Relaxed surfaces of CoAlO3 (Pna21)

Miller indices refer to the conventional cell with roughly a = 5.0 Å, b = 4.8 Å, c = 7.0 Å. A slab's termination, or an adsorbate's site, needn't be the most stable one. Unless it was free, the lattice is the bulk crystal's, which may come from another functional.

A (100) slab with H2O added as an adsorbate (16 Al, 16 Co, 2 H and 49 O atoms), relaxed in r2SCAN with the first 22 atoms held:
83
Lattice="4.8153 6.9216 0 -4.8153 6.9216 0 0 0 23.9354" pbc="T T F"
O -1.377 2.305 5.761
O -1.375 9.224 5.76
O 0.62 4.607 6.5
O -1.737 6.007 6.504
O 3.078 6.007 6.504
O 0.62 11.528 6.5
Al -0.074 2.854 6.835
Al -0.074 9.775 6.834
Co -2.225 7.918 6.88
Co 2.59 7.918 6.88
Co -2.507 4.313 7.198
Co 2.308 4.314 7.198
Al -0.103 6.079 7.245
Al -0.103 13 7.245
O -0.534 1.036 7.529
O 1.654 2.545 7.515
O -0.534 7.958 7.529
O 1.654 9.466 7.516
O -1.006 3.498 8.237
O -3.362 6.936 8.153
O 1.454 6.936 8.153
O -1.005 10.42 8.236
O -3.088 4.575 8.996
O 1.722 4.57 8.998
O -0.687 5.895 8.997
O -0.679 12.821 9.008
Co 0.026 0.73 9.302
Co 0.018 7.641 9.275
Al -2.426 9.68 9.312
Al 2.401 9.691 9.314
Al -2.43 6.239 9.606
Al 2.402 6.226 9.606
Co -0.009 4.19 9.689
Co -0.003 11.129 9.68
O -1.742 8.026 9.922
O 3.07 8.023 9.922
O 0.683 2.455 10.024
O 0.69 9.374 9.996
O -1.451 3.488 10.747
O -3.84 6.922 10.744
O 0.98 6.907 10.699
O -1.45 10.397 10.715
O -1.7 5.917 11.387
O 3.115 5.916 11.449
O 0.663 4.537 11.5
O 0.671 11.478 11.501
Co -2.388 7.625 11.749
Co 2.425 7.666 11.705
Al 0.015 9.68 11.744
Al -0.045 2.731 11.859
Al 0.018 6.209 12.071
Co -2.408 4.238 12.173
Co 2.411 4.187 12.153
Al 0.01 13.289 12.304
O -0.734 1.148 12.392
O -0.631 8.025 12.371
O 1.746 9.385 12.412
O -3.132 9.339 12.474
O -3.275 6.898 13.179
O 1.495 7.017 13.232
O -0.997 10.33 13.203
O -0.926 3.519 13.405
O -0.671 6.056 13.81
O 1.776 4.475 13.924
O -3.082 4.484 13.989
O -0.686 12.7 13.987
Co -0.06 7.817 14.134
Al 2.415 9.496 14.123
Al -2.676 9.515 14.224
Co 0.048 11.054 14.414
Al 2.506 6.267 14.488
Co 0.06 4.583 14.719
Al -2.409 6.38 14.672
O 0.73 9.351 14.843
O -1.702 8.166 14.889
O 3.133 8.087 15.081
O 0.737 2.748 15.368
Co -0.041 1.191 15.815
O -1.431 5.201 15.844
O 1.299 5.796 15.784
O -3.767 6.85 15.868
H 0.915 6.318 16.493
H -1.812 4.691 16.562

A (100) slab with H2O added as an adsorbate (16 Al, 16 Co, 2 H and 49 O atoms), relaxed in r2SCAN with the first 22 atoms held:
83
Lattice="4.8153 6.9216 0 -4.8153 6.9216 0 0 0 23.9354" pbc="T T F"
O -1.377 2.305 5.761
O -1.375 9.224 5.76
O 0.62 4.607 6.5
O -1.737 6.007 6.504
O 3.078 6.007 6.504
O 0.62 11.528 6.5
Al -0.074 2.854 6.835
Al -0.074 9.775 6.834
Co -2.225 7.918 6.88
Co 2.59 7.918 6.88
Co -2.507 4.313 7.198
Co 2.308 4.314 7.198
Al -0.103 6.079 7.245
Al -0.103 13 7.245
O -0.534 1.036 7.529
O 1.654 2.545 7.515
O -0.534 7.958 7.529
O 1.654 9.466 7.516
O -1.006 3.498 8.237
O -3.362 6.936 8.153
O 1.454 6.936 8.153
O -1.005 10.42 8.236
O -3.085 4.573 8.997
O 1.722 4.57 8.999
O -0.684 5.898 9.002
O -0.681 12.818 9.002
Co 0.022 0.731 9.288
Co 0.022 7.65 9.28
Al -2.421 9.686 9.317
Al 2.402 9.69 9.321
Al -2.425 6.235 9.609
Al 2.401 6.232 9.601
Co -0.011 4.189 9.692
Co -0.002 11.115 9.681
O -1.74 8.024 9.935
O 3.085 8.026 9.938
O 0.685 2.453 10.026
O 0.695 9.373 10.011
O -3.851 6.933 10.718
O 0.987 6.928 10.695
O -1.437 10.388 10.717
O -1.451 3.469 10.754
O -1.723 5.92 11.395
O 3.098 5.914 11.412
O 0.662 4.543 11.489
O 0.68 11.471 11.505
Co -2.406 7.672 11.747
Co 2.416 7.657 11.742
Al 0.004 9.656 11.798
Al 0.004 2.739 11.855
Al -0.006 6.233 12.067
Al -0.017 13.127 12.127
Co -2.383 4.209 12.198
Co 2.415 4.184 12.151
O -0.656 8.024 12.42
O -0.683 1.101 12.462
O -3.082 9.363 12.488
O 1.732 9.372 12.46
O -3.411 6.935 13.151
O 1.436 6.924 13.155
O -0.955 10.349 13.228
O -0.965 3.456 13.312
O -0.779 5.941 13.811
O 1.824 4.539 13.876
O 4.101 5.902 13.952
O -3.009 4.533 14.109
Al 2.354 9.479 14.201
Co -0.03 0.761 14.276
Co -0.016 7.589 14.262
Al -2.427 9.617 14.392
Co 0.131 4.453 14.502
Al -2.468 6.365 14.521
Al 2.373 6.283 14.562
Co 0.025 11.027 14.602
O -1.711 7.982 14.94
O 0.725 9.316 14.942
O 0.689 2.554 14.978
O 3.077 8.01 14.959
O 0.877 6.086 15.541
O -3.863 6.718 15.707
O -1.455 10.604 15.679
H -1.087 9.987 16.326
H -3.623 7.364 16.382

A (100) slab with NH3 added as an adsorbate (16 Al, 16 Co, 3 H, 1 N and 48 O atoms), relaxed in r2SCAN with the first 22 atoms held:
84
Lattice="4.8153 6.9216 0 -4.8153 6.9216 0 0 0 23.9354" pbc="T T F"
O -1.377 2.305 5.761
O -1.375 9.224 5.76
O 0.62 4.607 6.5
O -1.737 6.007 6.504
O 3.078 6.007 6.504
O 0.62 11.528 6.5
Al -0.074 2.854 6.835
Al -0.074 9.775 6.834
Co -2.225 7.918 6.88
Co 2.59 7.918 6.88
Co -2.507 4.313 7.198
Co 2.308 4.314 7.198
Al -0.103 6.079 7.245
Al -0.103 13 7.245
O -0.534 1.036 7.529
O 1.654 2.545 7.515
O -0.534 7.958 7.529
O 1.654 9.466 7.516
O -1.006 3.498 8.237
O -3.362 6.936 8.153
O 1.454 6.936 8.153
O -1.005 10.42 8.236
O -3.093 4.571 8.997
O 1.73 4.576 8.995
O -0.683 5.898 9.002
O -0.684 12.819 9.003
Co 0.02 0.725 9.285
Co 0.022 7.652 9.289
Al -2.414 9.69 9.319
Al 2.392 9.68 9.313
Al -2.422 6.232 9.604
Al 2.395 6.234 9.61
Co -0.002 4.198 9.675
Co -0.009 11.113 9.689
O -1.74 8.024 9.936
O 3.076 8.019 9.943
O 0.693 2.454 10.008
O 0.682 9.375 10.017
O -1.434 3.469 10.705
O -3.845 6.922 10.712
O 0.979 6.929 10.72
O -1.453 10.401 10.744
O -1.717 5.913 11.405
O 3.099 5.916 11.415
O 0.675 4.559 11.503
O 0.669 11.463 11.496
Co -2.402 7.654 11.74
Al 0.012 2.756 11.784
Co 2.41 7.645 11.765
Al -0.027 9.66 11.839
Co -2.384 4.189 12.134
Al -0.004 6.246 12.124
Al -0.005 13.137 12.11
Co 2.429 4.213 12.2
O -0.662 1.115 12.416
O -0.681 8.031 12.43
O -3.084 9.37 12.447
O 1.722 9.351 12.438
O -0.952 3.455 13.232
O 1.449 6.919 13.214
O -3.391 6.954 13.189
O -0.961 10.392 13.31
O -2.937 4.487 13.897
O -0.751 5.927 13.883
O 4.08 6.009 13.865
O 1.845 4.514 14.056
Co -0.077 0.852 14.191
Al -2.465 9.479 14.192
Al 2.247 9.526 14.204
Co -0.027 7.621 14.33
Co 0.086 4.299 14.47
Co 0.18 11.373 14.529
Al -2.468 6.299 14.593
Al 2.373 6.365 14.749
O 0.672 2.507 14.889
O 3.096 8.133 14.921
O -1.773 8.003 14.977
O 0.68 9.509 15.011
O 0.803 6.605 15.628
O -3.764 5.751 15.686
N 3.201 5.766 16.508
H -0.581 12.772 16.525
H 2.952 4.853 16.877
H 2.805 6.444 17.154

A (100) slab with NH3 added as an adsorbate (16 Al, 16 Co, 3 H, 1 N and 48 O atoms), relaxed in r2SCAN with the first 22 atoms held:
84
Lattice="4.8153 6.9216 0 -4.8153 6.9216 0 0 0 23.9354" pbc="T T F"
O -1.377 2.305 5.761
O -1.375 9.224 5.76
O 0.62 4.607 6.5
O -1.737 6.007 6.504
O 3.078 6.007 6.504
O 0.62 11.528 6.5
Al -0.074 2.854 6.835
Al -0.074 9.775 6.834
Co -2.225 7.918 6.88
Co 2.59 7.918 6.88
Co -2.507 4.313 7.198
Co 2.308 4.314 7.198
Al -0.103 6.079 7.245
Al -0.103 13 7.245
O -0.534 1.036 7.529
O 1.654 2.545 7.515
O -0.534 7.958 7.529
O 1.654 9.466 7.516
O -1.006 3.498 8.237
O -3.362 6.936 8.153
O 1.454 6.936 8.153
O -1.005 10.42 8.236
O -3.087 4.57 9.001
O 1.727 4.574 8.997
O -0.684 5.899 9.01
O -0.683 12.816 9
Co 0.021 0.725 9.282
Co 0.025 7.655 9.287
Al -2.42 9.686 9.316
Al 2.398 9.686 9.321
Al -2.422 6.229 9.6
Al 2.401 6.233 9.599
Co -0.004 4.202 9.687
Co -0.003 11.105 9.692
O -1.751 8.014 9.92
O 3.086 8.026 9.938
O 0.686 2.457 10.014
O 0.693 9.373 10.021
O -1.443 3.476 10.737
O -3.847 6.903 10.701
O 0.999 6.929 10.698
O -1.441 10.395 10.728
O 3.115 5.917 11.41
O 0.673 4.579 11.506
O -1.7 5.905 11.473
O 0.671 11.45 11.51
Co -2.405 7.652 11.716
Al -0.002 2.781 11.81
Co 2.417 7.644 11.75
Al -0.033 9.631 11.861
Al 0.006 6.347 12.137
Al 0.013 13.13 12.094
Co -2.394 4.189 12.18
Co 2.428 4.204 12.161
O -0.657 1.119 12.425
O -0.717 8.024 12.354
O -3.084 9.369 12.407
O 1.717 9.347 12.481
O -3.387 6.946 13.184
O 1.413 6.92 13.158
O -0.937 3.502 13.287
O -0.93 10.374 13.34
O -2.978 4.463 13.949
O 4.101 5.982 13.885
O 1.853 4.49 13.96
Al -2.449 9.506 14.129
Co -0.06 0.842 14.201
O -0.761 5.934 14.336
Al 2.207 9.505 14.252
Al 2.402 6.363 14.503
Co 0.144 4.308 14.564
Al -2.516 6.31 14.616
Co 0.161 11.394 14.636
O 0.698 2.505 14.873
O 3.087 8.09 14.893
O -1.844 8.072 14.958
Co -0.044 7.508 15.145
O 0.739 9.478 15.254
O -3.816 5.814 15.718
O 1.25 6.146 15.777
N -0.349 7.648 16.985
H -1.323 7.531 17.242
H -0.036 8.599 17.177
H 0.271 6.961 17.408

A (100) slab with NH3 added as an adsorbate (16 Al, 16 Co, 3 H, 1 N and 48 O atoms), relaxed in r2SCAN with the first 22 atoms held:
84
Lattice="4.8153 6.9216 0 -4.8153 6.9216 0 0 0 23.9354" pbc="T T F"
O -1.377 2.305 5.761
O -1.375 9.224 5.76
O 0.62 4.607 6.5
O -1.737 6.007 6.504
O 3.078 6.007 6.504
O 0.62 11.528 6.5
Al -0.074 2.854 6.835
Al -0.074 9.775 6.834
Co -2.225 7.918 6.88
Co 2.59 7.918 6.88
Co -2.507 4.313 7.198
Co 2.308 4.314 7.198
Al -0.103 6.079 7.245
Al -0.103 13 7.245
O -0.534 1.036 7.529
O 1.654 2.545 7.515
O -0.534 7.958 7.529
O 1.654 9.466 7.516
O -1.006 3.498 8.237
O -3.362 6.936 8.153
O 1.454 6.936 8.153
O -1.005 10.42 8.236
O -3.083 4.574 8.994
O 1.721 4.575 8.999
O -0.682 5.898 9.004
O -0.686 12.82 9.005
Co 0.021 0.732 9.287
Co 0.023 7.647 9.285
Al -2.425 9.686 9.311
Al 2.405 9.687 9.321
Al -2.42 6.228 9.607
Al 2.393 6.242 9.616
Co -0.01 4.193 9.688
Co -0.002 11.115 9.671
O -1.738 8.018 9.934
O 0.679 2.453 10.015
O 3.081 8.026 9.953
O 0.698 9.372 10.003
O -1.458 3.473 10.749
O -3.843 6.932 10.714
O 0.973 6.934 10.722
O -1.428 10.388 10.695
O -1.716 5.919 11.421
O 3.09 5.917 11.422
O 0.667 4.549 11.487
O 0.67 11.475 11.489
Co -2.403 7.664 11.731
Al -0.039 2.755 11.844
Co 2.402 7.671 11.782
Al 0.04 9.657 11.778
Co 2.43 4.198 12.124
Al -0.001 6.205 12.119
Al -0.018 13.141 12.114
Co -2.401 4.191 12.206
O -0.657 8.031 12.419
O -3.096 9.36 12.407
O -0.69 1.095 12.478
O 1.731 9.376 12.5
O 1.411 6.931 13.2
O -3.41 6.979 13.151
O -0.965 10.377 13.196
O -0.964 3.468 13.284
O 1.822 4.48 13.88
O 4.091 5.897 13.928
O -0.758 5.998 13.921
O -3.065 4.619 13.971
Co -0.041 7.756 14.212
Al -2.589 9.556 14.164
Co -0.06 0.735 14.284
Co 0.068 11.112 14.439
Al -2.426 6.437 14.506
Al 2.499 9.628 14.481
Al 2.323 6.234 14.597
Co 0.071 4.381 14.669
O -1.719 8.147 14.881
O 0.693 9.425 14.882
O 0.679 2.471 14.986
O 3.05 7.942 14.992
O 1.042 5.753 15.736
O -3.791 6.669 15.713
N -1.399 3.805 15.831
H -1.911 4.504 16.362
H -3.602 7.314 16.405
H -0.883 3.271 16.524

A (100) slab (16 Al, 16 Co and 48 O atoms), relaxed in r2SCAN with the first 22 atoms held:
80
Lattice="4.8153 6.9216 0 -4.8153 6.9216 0 0 0 23.9354" pbc="T T F"
O -1.377 2.305 5.761
O -1.375 9.224 5.76
O 0.62 4.607 6.5
O -1.737 6.007 6.504
O 3.078 6.007 6.504
O 0.62 11.528 6.5
Al -0.074 2.854 6.835
Al -0.074 9.775 6.834
Co -2.225 7.918 6.88
Co 2.59 7.918 6.88
Co -2.507 4.313 7.198
Co 2.308 4.314 7.198
Al -0.103 6.079 7.245
Al -0.103 13 7.245
O -0.534 1.036 7.529
O 1.654 2.545 7.515
O -0.534 7.958 7.529
O 1.654 9.466 7.516
O -1.006 3.498 8.237
O -3.362 6.936 8.153
O 1.454 6.936 8.153
O -1.005 10.42 8.236
O -3.088 4.575 8.996
O 1.728 4.575 8.996
O -0.684 5.899 9.004
O -0.684 12.82 9.004
Co 0.021 0.73 9.288
Co 0.021 7.652 9.289
Al -2.419 9.684 9.314
Al 2.396 9.684 9.314
Al -2.421 6.233 9.608
Al 2.395 6.233 9.608
Co -0.005 4.193 9.678
Co -0.005 11.115 9.678
O -1.74 8.018 9.945
O 3.075 8.018 9.945
O 0.688 2.455 10.014
O 0.688 9.376 10.014
O -1.436 3.47 10.713
O -3.844 6.93 10.722
O 0.971 6.93 10.722
O -1.436 10.391 10.713
O -1.719 5.916 11.422
O 3.096 5.916 11.422
O 0.668 4.558 11.489
O 0.668 11.479 11.489
Al -0.013 2.773 11.826
Co -2.413 7.654 11.757
Co 2.403 7.654 11.757
Al -0.013 9.694 11.826
Co -2.387 4.191 12.145
Co 2.429 4.191 12.145
Al -0.011 6.223 12.122
Al -0.011 13.145 12.122
O -0.68 1.114 12.438
O -0.68 8.036 12.439
O -3.091 9.36 12.43
O 1.724 9.359 12.43
O -3.413 6.961 13.2
O 1.402 6.961 13.2
O -0.954 3.475 13.281
O -0.954 10.397 13.281
O -2.941 4.496 13.903
O 1.874 4.496 13.903
O -0.752 6.008 13.924
O 4.064 6.008 13.924
Co -0.101 0.86 14.237
Co -0.1 7.781 14.237
Al -2.509 9.542 14.188
Al 2.306 9.542 14.187
Co 0.185 4.457 14.556
Al -2.481 6.314 14.601
Al 2.334 6.314 14.601
Co 0.185 11.378 14.556
O 0.672 2.547 14.932
O -1.787 8.072 14.935
O 3.028 8.072 14.936
O 0.672 9.469 14.932
O -3.776 5.754 15.677
O 1.039 5.755 15.677
